Relaxed surfaces of Ni4GaSi7 (R3m)

Miller indices refer to the conventional cell with roughly a = 3.8 Å, c = 37.5 Å. A slab's termination, or an adsorbate's site, needn't be the most stable one. Unless it was free, the lattice is the bulk crystal's, which may come from another functional.

A (0001) slab (1 Ga, 4 Ni and 7 Si atoms), relaxed in RPBE with the first 6 atoms held:
12
Lattice="3.8866 0 0 -1.9433 3.3659 0 0 0 25.1322" pbc="T T F"
Si 0 0 5.909
Ni 0 2.244 6.621
Si 1.943 1.122 7.332
Si 0 2.244 8.951
Ni 1.943 1.122 9.737
Si 0 0 10.512
Si 1.943 1.122 12.112
Ni 0 0 12.867
Si 0 2.244 13.734
Si 0 0 15.308
Ni 0 2.244 16.005
Ga 1.943 1.122 16.991

A (0001) slab with H added as an adsorbate (3 Ga, 1 H, 12 Ni and 21 Si atoms), relaxed in RPBE with the first 18 atoms held:
37
Lattice="0 6.7317 0 -5.8298 3.3659 0 0 0 25.1322" pbc="T T F"
Ga -1.943 1.122 5.668
Ga -3.887 4.488 5.668
Ga 0 4.488 5.668
Ni -3.887 2.244 6.659
Ni 0 2.244 6.659
Ni -1.943 5.61 6.659
Si 0 0 7.338
Si -1.943 3.366 7.338
Si -3.887 6.732 7.338
Si -3.887 2.244 8.944
Si 0 2.244 8.944
Si -1.943 5.61 8.944
Ni 0 0 9.758
Ni -1.943 3.366 9.758
Ni -3.887 6.732 9.758
Si -1.943 1.122 10.524
Si -3.887 4.488 10.524
Si 0 4.488 10.524
Si 0 0 12.109
Si -1.943 3.365 12.114
Si -3.887 6.731 12.114
Ni -1.942 1.121 12.907
Ni -3.888 4.487 12.907
Ni 0 4.489 12.907
Si -3.889 2.245 13.675
Si 0 2.24 13.675
Si -1.94 5.611 13.675
Si -1.933 1.116 15.334
Si -3.896 4.482 15.334
Si 0 4.499 15.334
Ni -3.873 2.236 15.981
Ni 0 2.259 15.982
Ni -1.957 5.602 15.981
Si -1.943 3.366 16.741
Si -3.887 6.732 16.741
Si 0 0 16.762
H 0 0.001 18.268

A (0001) slab with H added as an adsorbate (3 Ga, 1 H, 12 Ni and 21 Si atoms), relaxed in RPBE with the first 18 atoms held:
37
Lattice="0 6.7317 0 -5.8298 3.3659 0 0 0 25.1322" pbc="T T F"
Si 0 0 5.909
Si -1.943 3.366 5.909
Si -3.887 6.732 5.909
Ni -3.887 2.244 6.621
Ni 0 2.244 6.621
Ni -1.943 5.61 6.621
Si -1.943 1.122 7.332
Si -3.887 4.488 7.332
Si 0 4.488 7.332
Si -3.887 2.244 8.951
Si 0 2.244 8.951
Si -1.943 5.61 8.951
Ni -1.943 1.122 9.737
Ni -3.887 4.488 9.737
Ni 0 4.488 9.737
Si 0 0 10.512
Si -1.943 3.366 10.512
Si -3.887 6.732 10.512
Si -3.882 4.485 12.091
Si -0.003 4.491 12.091
Si -1.947 7.854 12.091
Ni 0 0.007 12.877
Ni -1.935 3.361 12.892
Ni -3.893 6.728 12.877
Si -1.943 5.614 13.717
Si -3.89 8.973 13.717
Si -5.826 5.608 13.76
Si -0.015 0.018 15.267
Si -1.936 3.362 15.294
Si -3.909 6.735 15.267
Ni -3.912 2.264 15.999
Ni -1.974 5.621 15.999
Ni -0.006 2.247 16.1
Ga -0.023 4.557 16.904
Ga -2.015 7.839 16.904
Ga -3.822 4.451 16.974
H -5.36 5.338 17.6

A (0001) slab with CO added as an adsorbate (1 C, 3 Ga, 12 Ni, 1 O and 21 Si atoms), relaxed in RPBE with the first 18 atoms held:
38
Lattice="0 6.7317 0 -5.8298 3.3659 0 0 0 25.1322" pbc="T T F"
Ga -1.943 1.122 5.668
Ga -3.887 4.488 5.668
Ga 0 4.488 5.668
Ni -3.887 2.244 6.659
Ni 0 2.244 6.659
Ni -1.943 5.61 6.659
Si 0 0 7.338
Si -1.943 3.366 7.338
Si -3.887 6.732 7.338
Si -3.887 2.244 8.944
Si 0 2.244 8.944
Si -1.943 5.61 8.944
Ni 0 0 9.758
Ni -1.943 3.366 9.758
Ni -3.887 6.732 9.758
Si -1.943 1.122 10.524
Si -3.887 4.488 10.524
Si 0 4.488 10.524
Si -5.829 3.365 12.111
Si -1.943 3.365 12.109
Si -3.886 6.731 12.109
Ni -1.949 1.125 12.909
Ni -3.879 4.491 12.91
Ni -5.829 7.846 12.909
Si -3.891 2.246 13.686
Si -5.829 5.603 13.686
Si -1.937 5.613 13.687
Si -0.001 4.442 15.317
Si -3.849 4.51 15.318
Si -1.983 7.875 15.317
Ni -0.001 2.224 16.007
Ni -1.928 5.619 16.008
Ni -3.904 8.985 16.008
Si -0.001 6.73 16.707
Si -1.944 3.365 16.803
Si -3.888 6.731 16.802
C -5.828 3.374 18.568
O -5.823 3.383 19.727

A (0001) slab with CO added as an adsorbate (1 C, 3 Ga, 12 Ni, 1 O and 21 Si atoms), relaxed in RPBE with the first 18 atoms held:
38
Lattice="0 6.7317 0 -5.8298 3.3659 0 0 0 25.1322" pbc="T T F"
Si 0 0 5.909
Si -1.943 3.366 5.909
Si -3.887 6.732 5.909
Ni -3.887 2.244 6.621
Ni 0 2.244 6.621
Ni -1.943 5.61 6.621
Si -1.943 1.122 7.332
Si -3.887 4.488 7.332
Si 0 4.488 7.332
Si -3.887 2.244 8.951
Si 0 2.244 8.951
Si -1.943 5.61 8.951
Ni -1.943 1.122 9.737
Ni -3.887 4.488 9.737
Ni 0 4.488 9.737
Si 0 0 10.512
Si -1.943 3.366 10.512
Si -3.887 6.732 10.512
Si -1.934 1.117 12.087
Si -3.887 4.498 12.087
Si -0.009 4.482 12.087
Ni -5.811 3.354 12.888
Ni -1.963 3.354 12.888
Ni -3.887 6.754 12.888
Si 0 2.244 13.703
Si -1.944 5.609 13.704
Si -3.887 2.244 13.836
Si -5.791 3.343 15.275
Si -1.985 3.342 15.276
Si -3.887 6.778 15.275
Ni -0.001 2.243 15.964
Ni -1.945 5.61 15.965
Ni -3.888 2.244 16.317
Ga -1.781 1.028 16.983
Ga -0.163 4.394 16.977
Ga -3.888 4.676 16.982
C -3.891 8.975 18.117
O -3.896 8.974 19.289

A (0001) slab with CO added as an adsorbate (1 C, 3 Ga, 12 Ni, 1 O and 21 Si atoms), relaxed in RPBE with the first 18 atoms held:
38
Lattice="0 6.7317 0 -5.8298 3.3659 0 0 0 25.1322" pbc="T T F"
Ga -1.943 1.122 5.668
Ga -3.887 4.488 5.668
Ga 0 4.488 5.668
Ni -3.887 2.244 6.659
Ni 0 2.244 6.659
Ni -1.943 5.61 6.659
Si 0 0 7.338
Si -1.943 3.366 7.338
Si -3.887 6.732 7.338
Si -3.887 2.244 8.944
Si 0 2.244 8.944
Si -1.943 5.61 8.944
Ni 0 0 9.758
Ni -1.943 3.366 9.758
Ni -3.887 6.732 9.758
Si -1.943 1.122 10.524
Si -3.887 4.488 10.524
Si 0 4.488 10.524
Si -1.95 3.37 12.103
Si -3.885 6.738 12.108
Si -0.005 6.727 12.108
Ni -1.929 1.13 12.923
Ni -3.899 4.495 12.903
Ni 0 4.472 12.923
Si -3.882 2.244 13.657
Si -0.006 2.247 13.736
Si -1.942 5.606 13.657
Si -1.963 1.163 15.311
Si -0.046 4.484 15.311
Si -4.012 4.56 15.296
Ni -1.989 5.639 15.969
Ni -3.934 9.001 15.969
Ni -0.047 2.271 16.214
Si -2.084 3.447 16.712
Si -0.021 6.689 16.799
Si -3.86 6.772 16.799
C -0.851 2.735 18.011
O -0.607 2.594 19.159
